Relaxed structures from a DFT study of these cases:
- an O vacancy with added N near the interface of amorphous Al2O3 on amorphous InGaZnO4
- an O vacancy near the interface of amorphous Al2O3 on amorphous InGaZnO4

They can include metastable forms and reference structures, such as a clean host or a free molecule. Learned potentials proposed many of the starting structures, and made any amorphous part.

A periodic cell (Al52Ga20In20NO157Zn20, charge +2, net moment 1 μB), relaxed in r2SCAN:
270
Lattice="11 0 0 0 11 0 0 0 25.6374" pbc="T T T"
Ga 8.513 3.462 0.113
In 2.38 3.686 0.206
O 0.21 10.021 0.155
O 7.457 9.183 0.291
N 5.794 6.664 0.616
Zn 3.598 0.669 0.707
O 4.512 6.217 0.707
Zn 6.643 10.835 0.78
In 3.431 7.928 1.138
In 9.374 9.064 1.077
O 5.987 3.254 1.232
Ga 6.654 5.078 1.222
O 8.553 5.112 1.179
O 1.357 7.937 1.155
In 0.113 6.244 1.259
O 3.107 2.337 1.642
O 9.207 2.533 1.568
O 3.308 9.981 1.646
O 0.474 0.963 1.711
Zn 0.062 2.904 1.66
Zn 1.404 10.021 1.782
O 0.906 4.519 2.185
O 5.622 0.318 2.309
O 9.732 7.431 2.54
O 8.819 10.505 2.529
Ga 5.901 2.097 2.609
O 4.418 7.813 3.022
Ga 10.369 0.343 3.083
O 6.514 5.57 3.087
Zn 8.586 5.849 3.199
Ga 2.919 2.079 3.456
Zn 8.903 2.858 3.463
O 0.419 9.762 3.485
O 1.207 6.75 3.593
In 4.357 9.961 3.573
O 7.265 1.971 3.808
O 4.681 2.678 3.906
Ga 10.875 7.987 3.947
Ga 1.385 4.898 3.972
Zn 5.103 4.69 4.118
O 2.928 0.402 4.152
O 1.653 3.027 4.326
O 9.428 4.469 4.332
Zn 3.035 7.127 4.269
In 6.151 7.379 4.343
O 6.189 9.435 4.412
In 7.613 10.936 4.381
O 10.093 1.471 4.473
O 3.27 5.186 4.503
Zn 1.643 10.172 5
O 8.035 6.879 5.082
O 3.06 8.85 5.119
Ga 5.691 2.362 5.589
Zn 0.065 2.897 5.589
O 6.243 4.133 5.628
O 10.753 8.071 5.733
O 0.874 4.916 5.842
O 8.933 10.134 5.771
O 6.597 0.868 6.026
In 8.347 4.925 6.051
O 5.084 6.791 6.084
In 2.76 4.017 6.348
O 4.074 2.286 6.556
In 8.794 8.223 6.706
O 0.976 10.699 6.741
Zn 0.352 6.507 6.758
In 9.934 0.509 6.957
In 3.95 8.27 6.967
Zn 2.718 0.876 7.081
O 1.43 2.515 7.119
O 9.663 2.64 7.052
Zn 5.654 5.369 7.404
O 9.496 6.231 7.419
O 4.195 10.357 7.354
O 1.851 7.607 7.587
O 7.031 8.767 7.803
In 6.383 10.8 7.779
O 7.438 4.474 7.877
Ga 0.9 9.201 7.856
O 3.967 4.488 7.985
O 8.381 0.403 8.416
O 10.175 8.9 8.444
Ga 4.331 2.703 8.53
O 6.001 1.896 8.613
In 8.018 2.576 8.56
In 0.228 3.082 8.75
O 3.27 1.159 9.073
Zn 8.589 5.53 9.069
O 4.205 8.289 9.089
O 10.876 1.014 9.199
O 5.885 6.089 9.285
Ga 3.853 10.182 9.258
O 1.945 9.719 9.35
Zn 2.257 7.544 9.585
O 9.472 3.83 9.666
In 6.314 8.119 9.665
O 5.64 10.414 9.906
Zn 1.562 0.531 9.962
O 1.658 3.887 10.002
Ga 9.989 7.931 10.051
O 8.312 7.085 10.219
O 0.465 6.908 10.348
In 9.328 0.209 10.389
O 4.49 3.389 10.378
Ga 4.677 5.256 10.358
Zn 5.963 1.395 10.551
O 7.889 1.756 10.644
O 3.167 6.347 10.787
Ga 2.833 2.983 11.189
O 9.722 9.359 11.23
O 2.094 1.363 11.586
In 1.174 5.309 11.591
In 9.143 3.023 11.707
O 3.402 9.328 11.773
O 5.403 5.891 12.036
Zn 7.496 6.358 11.977
Ga 4.211 7.479 11.964
O 5.907 8.431 11.97
O 10.056 0.98 12.322
O 5.143 1.214 12.258
O 0 3.569 12.295
Zn 5.048 10.303 12.269
O 8.121 4.644 12.455
O 2.771 4.158 12.585
Ga 0.822 1.236 12.879
Ga 9.784 8.956 13.032
O 8.296 7.784 13.243
Ga 2.276 9.123 13.246
O 0.524 8.283 13.342
Zn 4.325 4.839 13.42
O 3.221 7.358 13.483
O 0.463 5.598 13.58
Ga 5.937 1.988 13.676
O 7.807 2.174 13.724
Ga 6.669 8.45 13.786
O 1.462 10.746 13.797
O 5.856 3.795 14.007
Al 0.011 3.962 14.081
Al 7.699 4.073 14.068
O 6.25 10.205 14.061
O 0.592 2.247 14.383
O 9.504 10.039 14.498
Al 0.614 6.985 14.558
In 9.333 1.158 14.802
O 9.368 3.783 14.862
O 7.41 5.593 15.042
O 3.028 9.239 15.08
O 5.7 7.615 15.233
O 4.079 5.687 15.328
Al 3.578 7.512 15.294
O 5.328 1.453 15.381
O 10.179 7.285 15.521
Al 1.832 10.444 15.54
O 1.917 6.754 15.678
Al 6.191 10.934 15.669
O 3.007 3.363 15.773
Al 5.773 5.722 15.828
O 0.638 4.229 15.922
Al 9.784 9.02 15.941
Al 2.388 5.029 16.029
Al 8.64 6.516 15.972
Al 1.334 2.478 16.075
O 7.838 0.338 16.228
O 2.168 0.952 16.293
O 8.163 8.275 16.304
Al 4.564 2.767 16.375
O 0.392 9.694 16.364
O 10.481 1.909 16.614
Al 9.776 3.625 16.685
O 5.702 4.122 16.779
O 5.518 9.761 16.802
Al 6.505 8.233 16.923
O 8.941 5.209 17.152
O 8.058 2.864 17.258
O 3.898 7.672 17.254
O 6.627 6.401 17.382
Al 7.268 4.396 17.588
Al 7.879 1.198 17.775
O 2.35 5.234 17.808
Al 4.152 9.315 17.82
O 2.678 10.141 17.765
O 4.231 1.913 17.878
O 1.521 2.587 18.04
Al 2.579 1.022 18.124
Al 0.926 9.576 18.08
Al 2.694 6.874 18.302
O 10.348 3.625 18.52
O 1.277 7.881 18.517
O 6.461 0.565 18.649
Al 10.852 1.82 18.6
O 10.173 9.123 18.648
O 6.782 8.519 18.706
O 0.819 0.225 18.828
O 9.271 0.889 18.814
Al 1.206 4.256 18.786
Al 7.233 6.808 19.125
O 7.475 4.74 19.323
O 8.985 6.787 19.32
Al 5.044 1.514 19.412
Al 9.436 5.003 19.385
Al 10.675 7.48 19.372
O 0.227 5.668 19.536
O 4.569 9.355 19.616
Al 9.466 10.364 19.677
Al 6.384 9.992 19.767
O 3.323 0.873 19.885
O 3.532 6.72 19.858
O 2.189 4.094 20.303
O 5.994 6.42 20.347
O 0.478 1.979 20.436
O 5.872 2.85 20.389
O 7.978 10.17 20.523
Al 0.962 0.244 20.708
Al 6.138 4.659 20.733
Al 4.857 7.778 20.702
O 2.036 9.764 20.838
O 5.566 0.363 20.892
Al 3.732 10.444 20.94
Al 3.024 5.483 21.013
O 9.599 4.657 21.126
O 10.998 7.644 21.09
O 10.409 10.48 21.112
Al 1.439 2.977 21.468
O 6.186 8.778 21.488
Al 0.104 5.794 21.623
Al 6.473 1.718 21.684
O 4.445 4.683 21.763
Al 1.618 8.2 21.767
O 1.859 6.359 21.97
O 3.631 8.245 21.977
Al 7.626 9.522 22.116
O 8.161 2.136 22.202
O 7.138 4.737 22.24
Al 8.694 3.855 22.364
O 1.038 0.482 22.538
O 2.791 2.41 22.505
O 0.669 4.088 22.525
O 3.878 10.873 22.778
Al 4.188 3.366 22.925
Al 10.628 10.248 22.856
O 9.082 9.027 22.997
O 5.588 2.291 23.112
O 7.076 10.969 23.133
Al 2.505 0.841 23.314
O 10.318 6.051 23.252
O 0.761 8.892 23.29
Al 4.13 8.02 23.625
Al 8.367 1.168 23.723
Al 6.653 5.642 23.674
O 5.31 6.741 23.742
Al 9.438 7.442 23.776
Al 5.359 10.86 23.762
O 9.948 0.492 24.097
O 9.335 3.767 24.059
Al 0.007 4.46 24.084
O 7.762 6.976 24.174
O 5.325 9.181 24.369
O 4.104 3.509 24.695
O 2.803 8.18 24.745
O 6.744 4.356 24.885
O 2.148 0.708 24.999
Al 5.822 2.698 25.033
Al 6.495 7.968 24.994
Al 1.014 8.507 25.024
O 7.565 1.886 25.109
O 5.237 0.842 25.25
O 0.491 2.74 25.265
O 1.091 5.276 25.251
O 10.279 7.676 25.337
Al 0.372 0.864 25.401

A periodic cell (Al52Ga20In20NO157Zn20, charge +3, net moment 2 μB), relaxed in r2SCAN:
270
Lattice="11 0 0 0 11 0 0 0 25.6374" pbc="T T T"
Ga 8.469 3.591 0.137
In 2.366 3.633 0.213
O 0.236 10.022 0.156
O 7.435 9.104 0.316
Zn 3.578 0.668 0.682
Zn 6.466 10.675 0.78
N 4.447 5.818 0.893
O 1.492 7.952 1.125
In 3.578 7.963 1.064
In 9.392 9.04 1.086
O 5.917 3.179 1.249
Ga 6.377 5.02 1.241
O 8.238 5.215 1.159
In 0.281 6.284 1.333
O 3.569 5.174 1.502
O 9.154 2.655 1.555
Zn 0.027 2.884 1.646
O 3.341 9.995 1.637
O 0.423 0.956 1.697
O 3.051 2.267 1.658
Zn 1.434 10.013 1.792
O 0.79 4.486 2.257
O 5.639 0.254 2.361
O 9.75 7.412 2.505
O 8.818 10.461 2.537
Ga 5.895 2.035 2.635
O 6.345 5.636 3.025
O 4.431 7.813 2.953
Ga 10.362 0.309 3.089
Zn 8.518 5.839 3.093
Ga 2.9 2.054 3.474
Zn 8.899 2.858 3.474
O 0.421 9.734 3.47
O 1.175 6.731 3.553
In 4.335 9.963 3.601
O 7.27 1.947 3.81
O 4.668 2.65 3.906
Ga 10.839 7.967 3.947
Ga 1.324 4.869 4.011
Zn 5.024 4.681 4.138
O 2.891 0.376 4.175
Zn 3.011 7.111 4.199
O 9.36 4.517 4.272
O 10.092 1.486 4.428
O 1.668 3.011 4.377
In 6.133 7.387 4.37
In 7.607 10.923 4.4
O 3.211 5.198 4.548
O 6.157 9.434 4.461
O 8.032 6.895 5.022
Zn 1.619 10.122 5.016
O 3.062 8.807 5.085
Ga 5.684 2.365 5.598
Zn 0.085 2.789 5.622
O 6.227 4.141 5.588
O 10.753 8.062 5.727
O 8.947 10.139 5.778
O 0.813 4.885 5.865
O 6.594 0.872 6.037
In 8.333 4.953 6.01
O 5.08 6.771 6.084
In 2.729 4.012 6.373
O 4.07 2.287 6.563
In 8.783 8.224 6.695
Zn 0.333 6.496 6.767
O 0.982 10.676 6.754
In 3.941 8.248 6.96
In 9.934 0.443 7.058
Zn 2.73 0.857 7.081
O 9.676 2.573 7.072
O 1.436 2.489 7.15
O 4.177 10.334 7.349
Zn 5.651 5.349 7.4
O 9.462 6.248 7.401
O 1.85 7.587 7.58
O 7.441 4.455 7.831
O 7.015 8.758 7.778
In 6.365 10.793 7.782
Ga 0.911 9.181 7.87
O 3.962 4.486 7.991
O 10.174 8.905 8.434
O 8.353 0.374 8.464
Ga 4.324 2.695 8.531
O 5.998 1.894 8.613
In 8.016 2.566 8.551
In 0.217 3.068 8.765
Zn 8.555 5.534 9.048
O 3.276 1.141 9.076
O 4.21 8.269 9.082
O 10.86 0.995 9.231
O 5.909 6.069 9.279
Ga 3.852 10.161 9.267
O 1.948 9.699 9.362
Zn 2.26 7.527 9.583
In 6.32 8.111 9.649
O 9.458 3.841 9.654
O 5.64 10.405 9.903
Zn 1.567 0.518 9.959
O 1.655 3.89 9.997
Ga 9.988 7.939 10.048
O 8.312 7.095 10.207
O 0.461 6.908 10.338
In 9.304 0.218 10.439
O 4.492 3.386 10.376
Ga 4.684 5.253 10.352
Zn 5.956 1.404 10.549
O 7.883 1.779 10.656
O 3.174 6.342 10.788
Ga 2.834 2.989 11.184
O 9.733 9.363 11.238
O 2.09 1.371 11.573
In 1.179 5.313 11.584
In 9.137 3.058 11.7
O 3.423 9.334 11.758
O 5.408 5.894 12.028
Zn 7.498 6.376 11.969
Ga 4.225 7.483 11.957
O 5.925 8.431 11.968
O 5.149 1.221 12.26
O 0.004 3.568 12.292
Zn 5.067 10.309 12.261
O 10.042 0.995 12.372
O 8.127 4.671 12.464
O 2.773 4.159 12.584
Ga 0.828 1.261 12.871
Ga 9.804 8.951 13.039
O 8.313 7.786 13.248
Ga 2.295 9.135 13.231
O 0.549 8.29 13.333
Zn 4.325 4.848 13.413
O 3.237 7.377 13.48
O 0.485 5.604 13.578
Ga 5.941 2.013 13.668
O 7.808 2.202 13.722
Ga 6.688 8.461 13.777
O 1.478 10.761 13.773
O 5.859 3.818 14.022
Al 0.027 3.972 14.077
Al 7.711 4.088 14.074
O 6.264 10.212 14.059
O 0.611 2.259 14.387
O 9.532 10.041 14.501
Al 0.639 6.995 14.55
In 9.355 1.166 14.751
O 9.387 3.802 14.858
O 7.432 5.6 15.059
O 3.044 9.258 15.081
O 5.718 7.629 15.232
O 4.09 5.704 15.325
Al 3.587 7.527 15.289
O 5.34 1.469 15.376
O 10.208 7.302 15.516
Al 1.841 10.467 15.505
O 1.933 6.769 15.679
Al 6.209 10.956 15.658
O 3.017 3.378 15.768
Al 5.785 5.729 15.819
O 0.65 4.241 15.933
Al 9.815 9.032 15.948
Al 2.403 5.045 16.031
Al 8.673 6.532 15.963
Al 1.351 2.487 16.077
O 7.863 0.364 16.199
O 2.182 0.954 16.3
O 8.187 8.286 16.302
Al 4.582 2.794 16.358
O 0.431 9.707 16.359
O 10.495 1.923 16.622
Al 9.807 3.651 16.677
O 5.717 4.142 16.782
O 5.545 9.788 16.816
Al 6.519 8.237 16.892
O 8.089 2.915 17.237
O 8.978 5.242 17.164
O 3.923 7.684 17.259
O 6.643 6.412 17.385
Al 7.287 4.44 17.577
Al 7.934 1.252 17.72
O 2.377 5.25 17.814
Al 4.18 9.316 17.826
O 2.724 10.167 17.824
O 4.243 1.96 17.871
O 1.541 2.598 18.046
Al 2.607 1.046 18.12
Al 0.967 9.594 18.07
Al 2.73 6.884 18.318
O 10.371 3.644 18.529
O 1.315 7.902 18.526
O 6.486 0.662 18.585
Al 10.868 1.835 18.593
O 10.2 9.137 18.616
O 6.791 8.547 18.677
O 0.826 0.232 18.836
O 9.275 0.903 18.813
Al 1.229 4.271 18.784
Al 7.261 6.841 19.108
O 7.494 4.764 19.324
O 9.008 6.825 19.299
Al 5.06 1.588 19.398
Al 9.452 5.037 19.362
Al 10.703 7.503 19.356
O 0.25 5.69 19.537
Al 6.418 10.114 19.577
Al 9.48 10.362 19.646
O 4.651 9.375 19.657
O 3.371 0.916 19.878
O 3.582 6.742 19.873
O 2.212 4.115 20.311
O 0.484 1.987 20.434
O 5.893 2.894 20.41
O 6.04 6.458 20.354
O 7.955 10.097 20.441
Al 0.944 0.246 20.707
Al 6.179 4.703 20.742
Al 4.921 7.81 20.749
O 5.644 0.376 20.844
O 2.066 9.786 20.849
Al 3.752 10.493 20.912
Al 3.053 5.506 21.021
O 9.581 4.759 21.123
O 0.015 7.684 21.078
O 10.377 10.493 21.114
Al 1.431 3.002 21.458
Al 6.564 1.731 21.642
Al 0.122 5.823 21.588
O 4.473 4.723 21.821
Al 1.642 8.208 21.765
O 6.225 8.64 21.804
O 1.867 6.371 21.952
O 3.662 8.219 22.006
Al 7.65 9.579 22.073
O 8.21 2.262 22.183
O 7.107 4.803 22.306
Al 8.707 3.981 22.39
O 1.017 0.477 22.533
O 2.777 2.412 22.477
O 0.634 4.087 22.519
O 3.877 10.906 22.737
Al 4.195 3.328 22.898
Al 10.625 10.277 22.867
O 7.163 0.096 23.038
O 9.081 9.095 23.031
O 5.545 2.142 23.07
O 10.406 6.103 23.234
Al 2.487 0.847 23.29
O 0.763 8.889 23.297
Al 4.241 8.27 23.63
Al 5.406 0.161 23.651
Al 8.418 1.291 23.706
Al 6.643 5.743 23.729
Al 9.557 7.499 23.746
O 9.953 0.536 24.113
O 9.308 3.932 24.103
Al 0.024 4.531 24.085
O 7.862 7.015 24.077
O 5.412 6.987 24.153
O 5.428 9.459 24.308
Al 6.694 8.241 24.609
O 4.089 3.446 24.661
O 2.901 8.303 24.744
O 6.535 4.497 24.949
O 2.145 0.713 24.975
O 7.553 2.077 25.009
Al 1.061 8.541 25.036
Al 5.789 2.717 25.084
O 5.264 0.898 25.29
O 0.477 2.737 25.261
O 1.112 5.272 25.283
O 10.336 7.687 25.348
Al 0.369 0.87 25.408

A periodic cell (Al52Ga20In20NO157Zn20, charge +3, net moment 2 μB), relaxed in r2SCAN:
270
Lattice="11 0 0 0 11 0 0 0 25.6374" pbc="T T T"
Ga 9.213 3.118 0.168
In 2.176 3.49 0.165
O 7.484 9.139 0.248
O 0.237 9.953 0.186
Zn 3.62 0.609 0.716
O 4.761 6.23 0.735
N 5.869 6.804 0.711
Zn 6.544 10.669 0.799
O 8.893 4.875 0.984
Ga 7.004 4.823 1.117
In 10.894 6.044 1.1
O 1.232 7.742 1.125
In 9.378 8.984 1.109
O 6.083 3.155 1.247
In 3.271 7.76 1.259
O 3.079 2.26 1.641
O 3.282 9.865 1.63
O 0.539 0.801 1.838
O 9.376 2.348 1.912
Zn 1.398 9.972 1.853
O 1.027 4.545 2.065
Zn 0.253 2.754 2.204
O 5.523 0.222 2.286
O 9.733 7.304 2.55
Ga 5.895 1.978 2.586
O 8.784 10.387 2.559
O 6.691 5.473 2.895
O 4.388 7.665 3.037
Ga 10.292 0.287 3.128
Zn 8.622 5.887 3.417
Ga 2.913 2.018 3.455
O 0.386 9.675 3.513
O 1.359 6.745 3.649
In 4.299 9.878 3.579
Zn 8.817 2.794 3.677
O 7.215 1.828 3.825
O 4.68 2.605 3.873
Ga 1.495 4.888 3.87
Ga 10.944 7.883 3.915
O 1.422 2.934 4.028
Zn 5.227 4.581 3.976
O 2.912 0.36 4.187
O 9.475 4.417 4.399
O 3.363 5.014 4.441
In 6.122 7.292 4.353
O 6.144 9.332 4.363
In 7.569 10.809 4.415
Zn 3.132 7.012 4.46
O 10.074 1.336 4.622
Zn 1.612 10.117 5.014
O 3.07 8.825 5.13
O 7.951 6.768 5.156
O 6.318 4.071 5.539
Ga 5.694 2.312 5.568
Zn 0.089 2.96 5.577
O 10.688 7.949 5.688
O 0.985 4.907 5.764
O 8.893 10.049 5.793
O 6.538 0.784 6.017
O 4.96 6.748 6.057
In 8.403 4.798 6.153
In 2.828 4.06 6.39
O 4.084 2.306 6.548
Zn 0.379 6.468 6.742
In 8.8 8.162 6.745
O 0.95 10.689 6.735
In 9.912 0.548 6.828
O 9.632 2.745 7.011
In 3.944 8.303 7.008
Zn 2.721 0.879 7.077
O 1.441 2.543 7.062
Zn 5.662 5.416 7.428
O 9.531 6.16 7.447
O 4.173 10.372 7.381
O 1.837 7.626 7.585
O 7.008 8.731 7.802
In 6.394 10.782 7.802
O 7.377 4.47 7.925
Ga 0.881 9.224 7.891
O 4.008 4.497 8.014
O 8.412 0.429 8.353
O 10.159 8.87 8.449
Ga 4.358 2.703 8.55
O 6.01 1.879 8.614
In 8.019 2.572 8.586
In 0.234 3.106 8.73
O 10.896 1.046 9.142
O 3.271 1.183 9.068
Zn 8.574 5.521 9.111
O 4.192 8.305 9.115
O 5.881 6.132 9.292
Ga 3.842 10.195 9.299
O 1.927 9.743 9.369
Zn 2.249 7.548 9.588
O 9.471 3.823 9.671
In 6.318 8.149 9.702
O 5.659 10.413 9.892
Zn 1.559 0.572 9.959
O 1.663 3.915 9.98
Ga 9.987 7.93 10.073
O 8.312 7.09 10.232
In 9.366 0.216 10.333
O 4.509 3.412 10.384
Ga 4.69 5.279 10.37
O 0.47 6.918 10.354
Zn 5.983 1.37 10.56
O 7.901 1.737 10.633
O 3.174 6.364 10.79
Ga 2.844 3.019 11.177
O 9.708 9.377 11.218
O 2.108 1.404 11.573
In 1.173 5.327 11.592
In 9.142 3.011 11.72
O 3.413 9.383 11.744
O 5.413 5.928 12.04
Zn 7.51 6.384 12.001
Ga 4.216 7.514 11.955
O 5.908 8.47 11.981
O 10.079 0.999 12.246
O 5.156 1.242 12.261
O 0.007 3.585 12.3
Zn 5.034 10.336 12.334
O 8.14 4.665 12.446
O 2.773 4.187 12.58
Ga 0.815 1.302 12.85
Ga 9.781 9.016 13.031
O 8.305 7.825 13.248
Ga 2.269 9.174 13.214
O 0.518 8.337 13.329
Zn 4.332 4.863 13.414
O 3.211 7.422 13.461
O 0.438 5.646 13.567
Ga 5.965 2.024 13.667
O 7.84 2.209 13.716
Ga 6.682 8.493 13.791
O 1.464 10.804 13.754
O 5.874 3.829 13.992
Al 10.997 4.009 14.08
Al 7.707 4.12 14.066
O 6.26 10.25 14.068
O 0.536 2.264 14.386
Al 0.603 7.037 14.543
O 9.495 10.091 14.502
In 9.351 1.201 14.834
O 9.361 3.85 14.875
O 7.411 5.644 15.041
O 3.037 9.307 15.051
O 5.697 7.671 15.227
O 4.078 5.746 15.297
Al 3.573 7.577 15.272
O 5.34 1.504 15.371
O 10.184 7.343 15.532
Al 1.837 10.513 15.489
O 1.918 6.812 15.647
O 3.007 3.417 15.744
Al 6.2 10.989 15.672
Al 5.766 5.787 15.815
O 0.645 4.279 15.899
Al 2.394 5.089 15.996
Al 8.642 6.574 15.967
Al 9.786 9.079 15.959
Al 1.333 2.532 16.061
O 7.842 0.397 16.244
O 2.17 1.008 16.271
O 8.156 8.327 16.298
O 0.408 9.768 16.325
Al 4.562 2.821 16.351
O 10.476 1.969 16.625
Al 9.767 3.681 16.685
O 5.688 4.182 16.756
O 5.525 9.823 16.805
Al 6.497 8.285 16.918
O 8.94 5.272 17.167
O 3.899 7.742 17.235
O 8.049 2.936 17.263
O 6.612 6.454 17.378
Al 7.243 4.467 17.573
Al 7.874 1.271 17.784
O 2.355 5.307 17.774
Al 4.158 9.378 17.82
O 2.693 10.217 17.771
O 4.231 1.977 17.861
O 1.528 2.646 18.018
Al 0.941 9.657 18.035
Al 2.585 1.086 18.104
Al 2.696 6.944 18.281
O 10.364 3.694 18.502
O 1.273 7.956 18.461
Al 10.857 1.885 18.589
O 10.154 9.208 18.565
O 6.45 0.644 18.658
Al 1.222 4.321 18.744
O 6.757 8.572 18.706
O 0.816 0.285 18.814
O 9.269 0.972 18.819
Al 7.217 6.865 19.125
O 7.44 4.819 19.308
Al 9.415 5.074 19.32
O 8.978 6.865 19.286
Al 10.663 7.576 19.292
Al 5.031 1.598 19.404
O 0.228 5.745 19.498
O 4.569 9.439 19.625
Al 9.476 10.432 19.648
Al 6.377 10.067 19.743
O 3.544 6.802 19.841
O 3.318 0.966 19.885
O 2.245 4.168 20.238
O 0.499 2.041 20.421
O 5.841 2.929 20.397
O 5.993 6.494 20.382
O 7.978 10.232 20.483
Al 0.972 0.306 20.694
Al 6.123 4.726 20.732
Al 4.854 7.863 20.709
O 2.066 9.842 20.839
O 5.553 0.44 20.91
Al 3.744 10.551 20.945
Al 3.042 5.556 20.999
O 0.022 7.77 20.994
O 9.559 4.732 21.059
O 10.418 10.535 21.088
Al 1.484 3.062 21.398
Al 0.111 5.91 21.443
O 6.178 8.857 21.504
Al 6.452 1.807 21.69
Al 1.63 8.274 21.73
O 4.433 4.765 21.826
O 1.848 6.446 21.9
O 3.633 8.295 22.01
Al 7.625 9.615 22.078
O 8.161 2.163 22.162
O 7.118 4.75 22.238
Al 8.691 3.882 22.294
O 0.686 4.216 22.375
O 1.037 0.518 22.535
O 2.773 2.492 22.508
Al 10.65 10.285 22.834
O 3.86 10.963 22.814
O 9.078 9.108 22.943
Al 4.166 3.439 22.999
O 7.084 0.029 23.14
O 10.329 6.237 23.07
O 5.599 2.367 23.156
Al 2.474 0.933 23.328
O 0.778 8.914 23.297
Al 6.632 5.684 23.642
Al 8.402 1.201 23.69
Al 9.412 7.542 23.691
Al 4.107 8.101 23.664
Al 10.934 4.743 23.816
O 5.341 6.862 23.817
Al 5.37 10.947 23.754
O 9.402 3.863 23.936
O 9.951 0.458 24.112
O 7.774 7.005 24.087
O 5.312 9.273 24.385
O 4.016 3.492 24.763
O 2.804 8.108 24.829
O 6.575 4.503 24.926
Al 6.519 8.023 24.858
O 2.096 0.914 25.033
Al 0.986 8.441 25.028
O 7.761 2.032 25.097
Al 5.904 2.743 25.065
O 0.998 5.135 25.13
O 5.319 0.879 25.28
O 10.215 7.658 25.28
Al 0.315 0.778 25.516
O 0.105 2.581 25.569
